Relaxed structures: amorphous SiO2/HfO2 with an oxide layer of 75% Cs and 25% Sc

Each slab has the added oxide between SiO2 below and HfO2 above. Learned potentials melted, quenched and relaxed it. DFT then relaxed only its middle, for up to 12 steps.

A slab (Cs6Hf24O102Sc2Si24), relaxed in r2SCAN:
158
Lattice="10.5 0 0 0 10.5 0 0 0 30" pbc="T T F"
O 8.869 8.301 5.316
O 10.175 5.834 5.437
O 0.759 0.532 5.573
O 0.396 3.266 5.619
O 6.502 7.397 5.563
O 6.655 10.052 5.566
O 6.299 2.237 5.702
O 8.28 4 5.717
O 0.887 8.255 5.877
Si 10.03 7.358 6.003
Si 7.415 8.677 5.96
Si 9.808 4.388 6.111
O 5.803 4.938 6.115
Si 6.811 3.659 6.309
Si 0.844 1.93 6.423
Si 6.358 0.833 6.547
Si 0.954 9.727 6.559
Si 6.037 6.415 6.758
O 2.39 1.992 6.987
O 2.43 9.941 7.227
O 4.859 0.7 7.263
O 7.738 0.859 7.445
O 4.779 7.23 7.4
O 10.222 1.77 7.623
O 9.678 7.114 7.567
O 7.6 8.695 7.602
O 10.159 9.803 7.581
Si 3.263 0.778 7.697
O 9.866 4.404 7.726
O 6.827 3.411 7.905
O 7.197 6.24 7.917
Si 9.21 0.554 8.092
Si 8.287 7.394 8.335
O 2.878 5.903 8.467
O 4.265 3.652 8.724
Si 3.914 7.117 8.743
O 1.648 3.71 8.973
O 2.931 8.348 9.14
Si 5.822 3.465 9.163
Si 0.136 4.248 9.208
Si 3.017 4.492 9.245
O 3.223 0.878 9.286
O 8.875 0.431 9.66
O 8.45 7.593 9.899
O 5.966 2.103 9.983
O 0.301 5.65 10.044
O 4.855 6.897 10.041
O 0.37 8.748 10.106
O 6.148 4.688 10.166
O 10.094 3.272 10.43
Si 1.958 8.508 10.418
O 3.493 4.789 10.783
Si 2.906 0.777 10.854
Si 9.538 8.244 10.904
Si 4.978 5.527 10.958
O 1.608 1.694 11.137
Si 8.458 0.388 11.229
O 2.023 7.185 11.348
O 2.497 9.76 11.275
Si 0.751 6.179 11.541
Si 5.742 1.782 11.576
O 6.936 0.619 11.696
O 4.264 1.039 11.683
Si 0.238 2.359 11.675
O 8.784 9.382 11.74
O 9.482 1.368 11.982
O 9.976 7.123 11.978
O 5.384 5.809 12.433
O 5.821 2.891 12.655
O 0.988 5.239 12.747
Cs 5.138 8.744 12.823
Cs 8.055 4.661 12.902
O 0.536 2.913 13.149
Si 1.147 4.185 14.058
Sc 4.649 4.978 14.203
O 2.726 4.135 14.346
O 4.553 6.798 14.77
Cs 8.418 7.767 14.843
Cs 4.171 1.479 15.02
Cs 8.674 1.727 14.967
Cs 1.466 7.582 15.144
O 0.124 4.503 15.223
O 6.125 4.274 15.329
O 9.932 9.864 15.813
O 6.348 9.439 15.947
Sc 5.159 7.791 16.345
O 3.508 8.954 16.41
O 6.937 6.509 17.074
O 9.475 6.502 17.13
Hf 6.34 4.571 17.279
O 4.562 3.307 17.397
O 8.311 3.893 17.407
O 1.397 3.369 17.483
Hf 10.236 4.689 17.538
O 4.505 5.935 17.541
O 1.333 0.684 17.615
O 8.246 0.97 17.582
O 1.557 5.91 17.568
O 4.733 0.548 17.747
Hf 9.982 10.093 17.678
Hf 6.63 10.102 17.814
Hf 3.016 4.474 17.99
Hf 2.868 9.847 18.033
O 0.896 8.714 18.166
O 5.625 8.486 18.405
O 8.355 8.894 18.35
Hf 8.236 6.941 18.637
O 6.467 3.235 19.038
Hf 1.238 2.046 19.147
Hf 4.778 2.023 19.134
Hf 8.276 2.279 19.141
O 10.055 3.311 19.185
Hf 1.364 7.093 19.167
Hf 4.751 6.989 19.268
O 3.102 8.269 19.267
O 3.029 3.153 19.482
O 10.031 6.002 19.488
O 6.55 0.737 19.624
O 10.027 0.766 19.584
O 6.555 5.998 19.597
O 2.997 0.66 19.657
O 3.014 5.784 19.674
O 1.273 1.867 21.277
O 4.777 1.862 21.276
O 8.281 1.866 21.281
O 1.277 7.118 21.289
O 4.779 7.113 21.286
O 8.284 7.115 21.285
O 1.28 4.59 21.485
O 4.777 4.586 21.475
O 8.282 4.589 21.48
O 1.281 9.838 21.477
O 4.782 9.835 21.471
O 8.285 9.838 21.474
Hf 3.031 0.453 21.757
Hf 6.533 0.453 21.76
Hf 10.032 0.457 21.763
Hf 3.03 5.704 21.772
Hf 6.529 5.704 21.766
Hf 10.031 5.707 21.773
Hf 1.279 3.115 22.867
Hf 4.777 3.115 22.862
Hf 8.279 3.118 22.867
Hf 1.282 8.371 22.872
Hf 4.783 8.369 22.867
Hf 8.284 8.369 22.867
O 3.027 1.822 23.228
O 6.529 1.822 23.233
O 10.029 1.825 23.238
O 3.031 7.076 23.243
O 6.534 7.073 23.238
O 10.031 7.077 23.247
O 3.031 4.264 23.3
O 6.526 4.264 23.29
O 10.029 4.266 23.299
O 3.034 9.518 23.29
O 6.533 9.516 23.288
O 10.033 9.52 23.295

A slab (Cs6Hf24O102Sc2Si24), relaxed in r2SCAN:
158
Lattice="10.5 0 0 0 10.5 0 0 0 30" pbc="T T F"
O 4.819 0.511 5.287
O 5.513 8.206 5.439
O 2.461 5.691 5.45
O 10.147 10.12 5.527
O 2.208 0.648 5.615
O 3.628 3.132 5.641
O 5.112 5.533 5.627
O 7.657 6.452 5.592
O 1.726 8.403 5.553
O 7.354 10.024 5.554
O 10.402 6.494 5.821
Si 5.764 9.775 5.882
Si 3.611 1.467 5.963
Si 6.106 6.777 6.03
Si 1.202 9.896 6.033
Si 3.704 4.766 6.053
Si 1.471 6.856 6.088
Si 8.765 9.824 6.371
Si 8.962 6.721 6.562
O 8.879 8.307 6.967
O 5.441 9.821 7.489
O 8.666 0.412 7.561
O 3.866 1.414 7.564
O 6.324 6.992 7.636
O 1.096 9.805 7.638
O 8.414 3.063 7.709
O 3.632 4.993 7.674
O 1.766 6.825 7.697
O 8.94 5.704 7.842
Si 5.03 0.634 8.38
O 6.371 1.542 8.431
Si 7.987 1.631 8.358
Si 3.048 6.274 8.518
Si 8.961 4.293 8.639
O 4.09 7.516 8.717
O 0.929 1.501 8.896
O 0.04 3.918 8.999
Si 5.647 7.329 9.047
Si 0.756 10.385 9.15
O 9.902 9.866 9.704
Si 1.011 2.803 9.818
O 4.418 0.837 9.876
O 8.514 1.589 9.872
O 7.968 4.41 9.934
O 6.34 8.534 9.861
O 2.53 5.865 9.993
Cs 9.944 7.24 9.98
O 5.675 6.049 10.056
O 2.624 2.933 10.257
O 5.514 3.187 10.393
O 1.87 10.019 10.368
Si 4.134 2.253 10.686
Si 6.919 3.721 11.019
O 0.085 2.612 11.183
Si 9.131 1.867 11.316
Si 6.522 8.782 11.483
Si 2.536 6.245 11.605
Si 5.555 6.031 11.678
O 2.5 7.883 11.708
O 8.094 9.082 11.694
Si 1.683 9.275 11.792
O 7.897 2.771 11.94
O 5.47 9.832 12.009
O 6.51 4.814 12.165
O 4.042 5.829 12.182
O 4.188 2.055 12.271
O 6.263 7.351 12.263
O 0.151 8.904 12.255
O 9.392 0.758 12.441
O 1.393 5.542 12.411
Si 9.251 9.658 12.682
O 2.198 10.195 13.043
Sc 5.197 0.653 13.37
Cs 9.438 6.286 13.548
Cs 1.732 2.922 13.69
O 8.939 9.254 14.178
O 6.745 0.355 14.464
Si 2.444 10.109 14.656
O 3.848 0.443 14.885
Cs 8.001 2.8 15.099
O 2.923 8.682 15.234
Cs 3.983 5.899 15.514
O 1.341 0.283 15.612
Hf 7.723 9.661 15.808
O 5.934 8.395 15.984
O 8.538 7.862 16.261
O 0.103 2.901 16.415
Hf 4.502 9.552 16.425
O 9.1 0.417 16.524
O 6.453 4.759 16.738
Hf 8.009 6.097 16.774
O 9.759 5.351 16.854
O 5.643 0.568 16.986
Cs 0.767 8.012 17.073
Hf 0.301 1.181 17.15
Sc 0.641 4.203 17.893
O 2.042 5.591 18.134
O 3.506 9.109 18.099
O 1.919 2.351 18.276
O 7.415 9.714 18.399
O 7.521 2.577 18.489
O 7.609 6.029 18.649
Hf 6.237 4.353 18.72
Hf 6.288 0.945 18.777
O 4.926 2.806 18.96
O 9.993 1.168 19.095
O 4.827 5.663 19.212
O 9.938 4.276 19.589
O 9.841 7.75 19.622
Hf 3.164 2.279 19.795
Hf 3.026 5.856 19.81
O 4.688 0.462 19.926
Hf 8.86 2.497 19.988
Hf 8.502 9.248 19.952
Hf 3.3 9.537 20.012
Hf 8.913 6.052 20.103
O 2.121 0.557 20.425
O 2.435 7.7 20.439
O 7.62 0.732 20.502
O 2.395 4.059 20.476
O 7.448 4.234 20.501
O 7.477 7.695 20.579
O 3.45 2.409 22.121
O 8.703 2.41 22.139
O 3.446 5.908 22.12
O 8.698 5.913 22.138
O 3.452 9.422 22.122
O 8.707 9.419 22.139
O 0.921 2.41 22.325
O 6.177 2.412 22.331
O 0.918 5.909 22.321
O 6.173 5.914 22.324
O 0.924 9.411 22.326
O 6.178 9.415 22.33
Hf 2.038 0.662 22.607
Hf 7.293 0.663 22.624
Hf 2.034 4.16 22.604
Hf 7.288 4.162 22.62
Hf 2.033 7.66 22.603
Hf 7.288 7.663 22.621
Hf 4.698 2.411 23.711
Hf 9.955 2.407 23.721
Hf 4.696 5.911 23.709
Hf 9.952 5.908 23.72
Hf 4.7 9.415 23.709
Hf 9.957 9.41 23.721
O 0.604 0.659 24.142
O 3.407 0.666 24.082
O 5.847 0.662 24.143
O 8.661 0.662 24.1
O 0.6 4.159 24.139
O 3.403 4.163 24.078
O 5.843 4.164 24.139
O 8.657 4.161 24.095
O 0.6 7.656 24.137
O 3.404 7.664 24.072
O 5.843 7.662 24.14
O 8.658 7.662 24.095

A slab (Cs6Hf24O102Sc2Si24), relaxed in r2SCAN:
158
Lattice="10.5 0 0 0 10.5 0 0 0 30" pbc="T T F"
O 3.032 5.545 5.234
O 3.666 2.724 5.311
O 1.016 7.548 5.269
O 8.821 7.913 5.535
O 10.329 9.98 5.459
O 4.324 0.111 5.696
O 6.169 8.656 5.659
O 1.853 0.997 5.842
O 6.963 6.157 5.899
Si 2.386 6.914 5.916
O 3.54 8.05 5.897
Si 10.304 8.427 5.937
O 9.912 2.078 5.955
Si 3.625 4.202 6
Si 3.38 1.358 6.162
Si 7.364 7.682 6.203
Si 4.714 9.126 6.24
Si 0.332 0.782 6.278
O 7.902 3.769 6.387
O 5.187 4.408 6.368
O 10.488 4.592 6.679
Si 6.7 4.818 6.745
Si 9.413 3.357 6.823
O 2.556 3.998 7.224
O 1.871 6.428 7.4
Si 1.29 4.928 7.636
O 10.494 8.426 7.568
O 3.558 1.579 7.77
O 7.48 7.823 7.802
O 4.841 9.188 7.842
O 0.295 0.471 7.881
O 9.469 2.91 8.384
O 6.757 5.049 8.356
Si 10.331 9.633 8.657
O 4.723 3.605 8.984
O 0.649 5.183 9.118
O 8.767 9.759 9.079
Si 4.232 1.993 9.168
Si 7.916 8.38 9.212
O 5.327 0.769 9.432
Si 5.156 9.621 9.364
Si 6.172 4.115 9.541
O 7.285 2.933 9.737
O 8.901 7.207 9.744
Si 8.878 3.261 9.86
O 6.536 8.886 9.925
O 0.707 9.314 9.94
Si 10.056 6.066 10.039
O 3.949 9.091 10.266
O 9.06 4.81 10.363
O 3.268 1.986 10.473
O 5.951 4.775 10.985
O 0.529 6.881 11.037
O 9.482 2.498 11.189
Si 0.568 8.551 11.395
Cs 3.061 5.547 11.762
Si 3.666 9.088 11.906
Si 3.713 1.7 12.045
O 2.054 8.781 12.048
Cs 7.551 0.175 12.231
O 5.09 2.579 12.232
O 4.059 0.148 12.293
O 9.854 8.929 12.302
Si 5.994 3.957 12.454
Si 9.156 3.287 12.615
O 7.56 3.482 12.612
O 4.497 8.042 12.709
O 2.456 2.109 12.973
O 10.183 4.521 13.037
O 5.473 4.9 13.563
O 9.522 2.509 14.028
Cs 6.846 7.352 14.116
Si 2.22 1.865 14.614
Si 10.418 3.837 14.584
Cs 1.048 7.842 14.73
O 1.435 3.365 14.931
O 1.245 0.737 15.18
O 3.726 1.635 15.167
O 9.736 4.812 15.664
Cs 4.068 4.97 15.904
Cs 8.391 0.917 16.247
O 5.91 9.497 16.416
Hf 4.497 0.562 16.775
O 10.224 9.172 16.791
O 2.946 9.223 16.975
Sc 1.251 10.436 17.101
O 5.786 1.964 17.238
Hf 8.655 5.442 17.343
O 6.741 4.923 17.357
O 7.924 7.357 17.455
O 2.902 1.42 17.722
O 8.655 3.641 18.132
Hf 6.399 8.571 18.066
Sc 9.695 8.38 18.467
O 0.293 1.115 18.579
O 4.301 4.341 18.585
Hf 6.42 3.337 18.67
O 10.109 6.286 18.725
O 7.971 9.603 18.711
O 4.728 9.927 18.689
O 1.135 3.798 18.875
Hf 3.121 8.462 18.878
O 1.186 9.156 18.919
O 5.012 7.304 19.023
Hf 2.987 2.849 19.136
Hf 9.821 2.739 19.461
O 7.752 1.926 19.553
O 2.528 6.65 19.575
O 4.928 2.169 19.746
Hf 0.981 5.378 20.13
Hf 4.498 5.562 20.162
Hf 0.95 0.141 20.346
Hf 8.152 0.192 20.424
O 6.149 4.5 20.446
Hf 4.511 0.412 20.45
O 2.57 1.434 20.489
O 9.768 9.346 20.705
O 2.961 9.436 20.718
O 9.944 4.228 20.803
O 2.834 4.352 20.777
O 6.296 9.884 20.836
O 9.874 1.377 20.912
O 1.056 0.222 22.461
O 4.563 0.224 22.456
O 8.066 0.218 22.465
O 1.052 5.47 22.461
O 4.562 5.469 22.457
O 8.058 5.468 22.461
O 1.056 2.945 22.649
O 8.057 2.941 22.65
O 4.564 8.199 22.641
O 4.559 2.948 22.65
O 1.061 8.197 22.652
O 8.066 8.194 22.652
Hf 2.807 4.065 22.943
Hf 6.31 4.066 22.944
Hf 9.806 4.064 22.943
Hf 2.813 9.317 22.939
Hf 6.317 9.317 22.939
Hf 9.813 9.317 22.95
Hf 1.059 1.481 24.042
Hf 4.561 1.482 24.039
Hf 8.059 1.48 24.045
Hf 1.057 6.731 24.041
Hf 4.56 6.734 24.034
Hf 8.059 6.729 24.043
O 2.815 0.193 24.406
O 6.311 0.193 24.408
O 9.814 0.192 24.422
O 2.808 5.445 24.407
O 6.311 5.443 24.413
O 9.808 5.44 24.413
O 2.808 2.633 24.47
O 6.308 2.634 24.474
O 9.807 2.632 24.47
O 2.814 7.884 24.464
O 6.308 7.884 24.464
O 9.81 7.882 24.477

A slab (Cs6Hf24O102Sc2Si24), relaxed in r2SCAN:
158
Lattice="10.5 0 0 0 10.5 0 0 0 30" pbc="T T F"
O 9.397 2.346 5.175
O 0.727 4.237 5.209
O 8.346 4.826 5.182
O 1.41 1.772 5.645
Si 9.644 3.925 5.577
O 10.32 10.194 5.666
O 6.551 6.678 5.789
O 3.377 3.662 5.853
Si 10.37 1.303 5.961
Si 1.814 3.294 6.055
O 2.364 9.515 6.17
Si 7.235 5.285 6.299
O 6.019 4.172 6.444
O 4.699 8.564 6.394
Si 0.819 9.331 6.621
O 4.219 6.012 6.714
Si 4.443 4.417 6.836
Si 5.361 7.169 6.781
O 0.429 7.787 6.949
O 9.6 4.135 7.164
Si 3.451 9.07 7.298
O 9.992 1.498 7.543
O 1.483 3.366 7.653
O 7.773 5.666 7.808
O 2.749 7.837 8.136
O 0.869 9.965 8.121
Si 0.24 4.218 8.283
Si 1.226 7.245 8.298
O 5.928 7.349 8.309
O 4.053 10.207 8.301
O 4.112 3.984 8.361
O 0.948 5.666 8.394
Si 10.428 0.563 8.796
Si 7.169 6.59 9.012
O 8.97 10.455 9.209
O 6.34 0.48 9.6
O 9.929 3.748 9.588
O 8.309 7.557 9.678
Si 4.824 10.404 9.714
Si 3.42 3.974 9.858
O 1.375 7.486 9.945
O 0.633 1.037 10.143
O 2.372 2.817 10.203
O 2.439 5.203 10.217
O 6.416 5.781 10.171
Si 7.838 0.416 10.267
O 3.758 0.786 10.586
O 8.284 1.906 10.816
O 4.716 9.179 10.836
O 4.635 4.087 10.928
Si 2.4 6.629 10.94
Si 9.24 3.25 10.979
Si 1.359 2.053 11.187
Si 8.617 8.21 11.17
Si 5.264 5.541 11.288
O 7.802 9.652 11.33
O 4.045 6.662 11.355
O 10.143 8.561 11.509
O 8.424 4.442 11.681
Si 3.575 10.072 11.698
O 0.087 2.888 11.83
O 2.188 9.281 11.89
O 8.073 7.114 12.229
O 1.595 6.859 12.346
O 2.039 1.438 12.493
Si 0.932 8.38 12.511
O 6.127 5.494 12.666
Si 7.809 5.554 12.757
O 4.156 0.106 13.109
Si 3.093 1.243 13.799
Cs 5.946 8.432 13.918
O 0.495 8.693 14
O 8.307 5.339 14.218
O 3.719 2.569 14.319
Cs 0.412 3.519 14.749
O 2.302 0.366 14.882
Cs 6.439 3.246 15.425
Sc 0.72 9.978 15.599
O 10.137 0.982 16.159
Cs 9.368 6.59 16.704
Cs 2.901 5.85 16.824
Cs 3.412 1.488 17.252
O 1.078 8.98 17.265
O 8.503 3.356 17.64
O 4.749 3.891 17.657
Sc 10.014 1.956 17.873
O 0.918 3.425 17.896
O 3.659 7.35 19.12
O 9.468 0.118 19.196
O 1.13 1.044 19.243
Hf 0.901 9.381 19.17
O 6.51 5.383 19.283
O 9.632 8.121 19.298
Hf 8.16 4.181 19.384
O 9.924 5.387 19.379
O 6.497 7.982 19.38
O 6.274 10.464 19.409
Hf 4.877 4.043 19.519
O 2.961 9.951 19.454
O 2.861 4.784 19.628
Hf 0.981 3.974 19.812
Hf 4.683 8.926 19.822
Hf 8.026 9.249 19.882
O 9.592 2.859 20.027
O 6.709 2.933 20.108
O 4.272 2.199 20.253
O 1.298 7.737 20.509
Hf 2.71 1.014 20.834
Hf 2.971 6.494 20.833
Hf 6.127 1.242 20.908
Hf 10.101 1.19 20.925
Hf 9.958 6.751 20.896
Hf 6.474 6.579 20.966
O 1.338 2.513 21.208
O 4.769 5.237 21.348
O 8.095 0.259 21.359
O 8.162 5.292 21.356
O 1.072 5.379 21.417
O 4.682 7.768 21.392
O 8.158 7.887 21.351
O 1.037 10.299 21.424
O 4.564 10.453 21.424
O 2.882 1.162 23.044
O 6.382 1.164 23.045
O 9.876 1.166 23.046
O 2.881 6.414 23.056
O 6.383 6.416 23.058
O 9.875 6.418 23.059
O 2.884 3.889 23.248
O 6.386 3.889 23.25
O 2.883 9.135 23.242
O 6.385 9.136 23.245
O 9.883 9.138 23.245
O 9.884 3.891 23.252
Hf 1.134 5.004 23.541
Hf 4.636 5.002 23.541
Hf 8.134 5.007 23.545
Hf 1.133 10.252 23.527
Hf 4.635 10.251 23.527
Hf 8.133 10.254 23.53
Hf 2.884 2.413 24.63
Hf 6.385 2.413 24.633
Hf 9.884 2.415 24.634
Hf 2.884 7.669 24.637
Hf 6.384 7.668 24.639
Hf 9.883 7.67 24.64
O 1.133 1.121 24.998
O 4.634 1.12 25
O 8.132 1.121 25.005
O 1.131 6.375 25.012
O 4.633 6.373 25.013
O 8.131 6.375 25.02
O 1.137 3.561 25.064
O 4.634 3.56 25.063
O 8.136 3.562 25.065
O 1.135 8.816 25.058
O 4.633 8.816 25.059
O 8.134 8.818 25.061

A slab (Cs6Hf24O102Sc2Si24), relaxed in r2SCAN:
158
Lattice="10.5 0 0 0 10.5 0 0 0 30" pbc="T T F"
O 9.19 0.723 5.202
O 6.332 1.3 5.181
O 3.861 0.31 5.344
O 1.359 10.039 5.428
O 3.289 8.157 5.608
O 3.444 5.372 5.76
Si 7.74 1.018 5.955
Si 4.929 1.329 6.035
Si 2.856 9.693 5.99
Si 10.483 0.13 6.073
O 4.402 2.863 6.115
Si 3.821 6.833 6.387
O 5.456 6.79 6.404
Si 3.469 4.04 6.71
O 7.414 4.981 6.674
O 7.447 10.14 6.737
O 1.947 3.514 6.76
O 8.003 7.577 6.77
O 0.426 1.409 6.943
O 7.867 2.301 6.942
O 9.841 3.925 6.908
O 9.927 9.384 6.946
Si 6.879 6.454 7.099
Si 0.567 2.962 7.334
Si 8.284 3.799 7.37
Si 8.409 9.022 7.375
O 5.157 0.792 7.568
O 3.045 9.826 7.62
O 3.082 6.84 7.865
O 3.98 4.497 8.215
O 5.314 8.679 8.388
Si 4.472 10.071 8.394
O 6.716 6.516 8.718
O 0.556 2.949 8.952
O 8.104 3.951 8.961
O 8.279 9.181 8.967
Si 3.387 5.79 9.057
Si 5.762 7.533 9.56
O 2.644 1.728 9.821
O 2.137 5.513 10.043
O 4.492 6.551 9.952
O 4.482 10.44 9.962
O 9.068 7.199 10.225
Si 1.203 2.344 10.259
Si 9.144 8.782 10.261
O 0.247 9.169 10.276
Si 7.589 3.721 10.455
O 6.095 3.073 10.6
Si 3.498 0.825 10.838
O 0.348 1.148 10.94
O 6.287 8.046 10.979
O 7.586 5.166 11.171
O 10.207 5.182 11.169
O 8.581 2.766 11.339
O 1.502 3.403 11.425
Si 1.295 5.034 11.395
Si 8.901 6.096 11.395
Si 0.855 10.186 11.379
O 8.544 9.555 11.602
O 2.464 10.275 11.559
O 4.225 1.711 11.964
Si 5.598 2.599 12.091
Cs 3.48 7.664 12.388
O 6.722 1.581 12.702
O 1.745 5.62 12.782
O 8.685 6.856 12.768
Si 8.207 2.261 12.85
Sc 7.025 8.149 12.902
O 0.323 9.706 12.857
O 5.42 3.831 13.085
Si 9.206 10 13.073
O 9.222 1.097 13.34
O 8.207 3.408 13.959
O 5.428 9.047 13.996
Cs 2.831 3.423 14.115
O 6.431 6.67 14.249
O 8.405 9.185 14.152
Sc 6.714 4.711 14.464
Cs 0.039 6.986 14.863
Hf 5.456 7.877 15.506
O 5.308 4.325 15.905
O 3.74 6.971 15.925
O 8.196 5.218 15.986
Cs 3.007 10.44 16.249
Cs 10.122 3.093 16.251
Hf 4.134 5.303 17.086
O 5.688 9.165 17.063
O 2.527 4.055 17.192
Si 7.811 5.969 17.321
O 6.273 6.612 17.263
Cs 6.552 2.248 17.552
O 8.739 7.255 17.761
O 7.774 4.974 18.596
O 4.025 1.424 18.679
O 1.112 1.801 18.737
Hf 6.049 8.17 18.71
O 0.965 9.359 18.72
O 4.583 4.21 18.8
O 4.106 6.798 18.775
Hf 2.749 2.971 18.906
O 0.932 6.853 19.046
Hf 9.798 8.17 19.237
O 7.682 9.259 19.309
Hf 2.622 8.174 19.477
O 4.553 9.191 19.544
Hf 0.89 0.519 20.276
O 2.478 4.46 20.301
Hf 4.244 0.49 20.413
Hf 4.545 5.431 20.4
O 9.697 4.369 20.537
Hf 8.093 0.29 20.607
Hf 7.822 5.178 20.566
Hf 0.766 5.497 20.55
O 6.229 6.826 20.554
O 9.814 9.655 20.634
O 2.496 9.778 20.697
O 6.204 1.107 20.751
O 9.543 1.617 20.832
O 9.522 6.947 20.846
O 2.655 1.791 20.908
O 6.141 4.261 20.931
O 2.673 6.96 21.007
O 0.888 0.544 22.57
O 4.385 0.545 22.572
O 7.887 0.544 22.571
O 0.889 5.795 22.574
O 4.386 5.794 22.575
O 7.884 5.796 22.575
O 0.885 3.066 22.763
O 4.386 3.067 22.768
O 7.887 3.067 22.766
O 0.886 8.316 22.765
O 4.389 8.319 22.764
O 7.885 8.316 22.769
Hf 2.635 1.949 23.056
Hf 6.136 1.949 23.056
Hf 9.636 1.948 23.055
Hf 2.637 7.199 23.058
Hf 6.135 7.197 23.061
Hf 9.636 7.198 23.06
Hf 0.887 4.532 24.153
Hf 4.385 4.533 24.157
Hf 7.886 4.532 24.154
Hf 0.887 9.783 24.152
Hf 4.388 9.783 24.153
Hf 7.887 9.782 24.154
O 2.635 0.573 24.528
O 6.137 0.567 24.523
O 9.636 0.568 24.524
O 2.636 5.823 24.531
O 6.133 5.818 24.531
O 9.636 5.819 24.529
O 2.633 3.381 24.582
O 6.137 3.377 24.585
O 9.637 3.379 24.583
O 2.638 8.633 24.581
O 6.135 8.627 24.59
O 9.637 8.629 24.586

A slab (Cs6Hf24O102Sc2Si24), relaxed in r2SCAN:
158
Lattice="10.5 0 0 0 10.5 0 0 0 30" pbc="T T F"
O 3.067 4.83 5.264
O 4.667 7.1 5.332
O 5.625 4.54 5.384
O 2.52 8.545 5.459
O 5.421 1.825 5.645
O 1.335 2.779 5.673
O 0.708 10.421 5.716
Si 4.436 5.567 5.778
O 0.04 7.7 5.794
O 4.965 9.688 5.777
O 9.241 5.176 5.904
O 7.597 3.036 6.143
Si 4.02 8.399 6.068
O 3.071 0.876 6.165
Si 5.995 3.208 6.249
Si 1.106 8.886 6.176
Si 1.522 1.25 6.279
Si 2.011 4.146 6.306
Si 4.64 0.647 6.41
Si 10.241 6.297 6.572
O 1.077 5.396 6.76
Si 8.636 4.002 6.874
O 4.352 5.691 7.399
O 9.753 3.099 7.615
O 2.792 3.655 7.659
O 3.855 8.33 7.698
O 1.115 1.322 7.824
O 5.402 3.393 7.773
O 1.316 8.785 7.803
O 5.012 0.699 7.994
O 7.817 4.798 8.03
O 9.558 6.74 7.991
Si 4.153 4.334 8.258
Si 10.461 2.067 8.632
Si 2.661 8.774 8.72
Si 8.626 5.834 8.96
O 9.415 1.026 9.317
O 3.048 10.215 9.36
Si 4.418 0.547 9.514
O 4.08 4.749 9.782
O 0.739 2.794 9.856
O 9.533 4.8 9.863
O 7.646 6.487 9.983
O 2.54 7.796 9.983
O 4.022 1.949 10.27
Cs 7.03 3.012 10.447
O 5.596 10.443 10.437
Si 9.479 0.319 10.803
O 10.326 9.46 10.76
O 0.05 6.742 11.134
O 6.813 8.228 11.132
O 7.955 0.175 11.305
Si 4.324 5.224 11.31
Si 9.78 5.346 11.376
Si 0.631 2.7 11.459
O 5.827 5.684 11.508
Si 6.625 9.74 11.474
Si 2.843 7.866 11.595
Si 7.146 6.682 11.665
O 10.086 1.484 11.807
Si 3.664 2.315 11.852
O 3.255 6.286 11.892
Si 10.453 8.218 11.884
O 2.053 2.319 12.089
O 0.103 4.112 12.095
O 3.951 8.886 12.083
O 4.157 3.844 12.152
O 8.392 5.591 12.179
O 1.508 8.287 12.435
O 4.395 1.367 12.874
O 9.332 8.333 12.969
O 6.348 9.796 13.111
O 6.832 7.091 13.328
Sc 4.194 10.057 13.706
Si 6.59 8.453 14.15
Cs 7.712 1.508 14.582
O 5.071 8.361 14.777
Cs 3.842 5.494 14.898
O 3.026 10.026 15.22
O 7.64 8.847 15.279
Cs 0.3 8.952 15.309
Cs 8.13 5.619 15.658
O 5.514 0.235 16.077
O 5.323 3.118 16.547
Hf 4.214 9.087 16.571
O 2.669 7.751 16.835
Cs 1.687 1.479 17.061
Sc 7.793 9.165 17.268
O 9.064 0.36 17.361
O 9.115 7.592 17.386
O 5.821 8.113 17.506
Hf 5.473 1.303 17.695
Hf 5.177 4.119 18.234
O 3.76 5.494 18.192
O 4.053 10.304 18.294
O 7.025 2.719 18.476
Hf 2.241 6.913 18.523
O 6.878 0.133 18.598
O 10.34 2.83 18.634
O 6.706 5.472 18.633
O 3.971 2.435 18.685
O 0.493 5.662 18.823
Hf 8.722 1.681 18.899
Hf 9.636 7.267 19.227
O 0.825 8.197 19.322
Hf 5.688 7.264 19.369
O 3.609 7.854 19.628
O 7.76 8.215 19.57
Hf 0.055 4.14 20.145
O 5.386 3.632 20.35
Hf 3.852 9.861 20.322
Hf 7.225 4.487 20.425
O 1.99 3.76 20.521
Hf 7.145 9.936 20.455
O 8.804 0.569 20.638
O 8.765 3.224 20.55
Hf 3.601 2.7 20.657
O 9.031 5.796 20.681
O 5.541 8.754 20.735
O 5.357 0.733 20.83
O 2.55 0.871 20.78
O 5.84 6.054 20.948
O 0.293 4.625 22.509
O 3.791 4.623 22.511
O 7.29 4.625 22.509
O 0.292 9.876 22.507
O 3.791 9.874 22.508
O 7.292 9.875 22.506
O 0.294 1.902 22.702
O 3.793 1.901 22.703
O 7.292 1.901 22.701
O 0.293 7.152 22.703
O 3.792 7.15 22.706
O 7.293 7.151 22.701
Hf 2.042 0.789 22.992
Hf 5.542 0.788 22.991
Hf 9.043 0.789 22.991
Hf 2.042 6.038 22.994
Hf 5.542 6.037 22.994
Hf 9.043 6.038 22.993
Hf 0.293 3.373 24.092
Hf 3.793 3.373 24.093
Hf 7.293 3.373 24.092
Hf 0.293 8.625 24.092
Hf 3.794 8.624 24.093
Hf 7.293 8.624 24.09
O 2.043 2.226 24.517
O 5.543 2.228 24.516
O 9.042 2.226 24.515
O 2.04 4.668 24.469
O 5.542 4.669 24.468
O 9.042 4.667 24.465
O 2.042 7.477 24.518
O 5.544 7.479 24.516
O 9.043 7.477 24.517
O 2.04 9.919 24.466
O 5.543 9.919 24.465
O 9.041 9.918 24.463
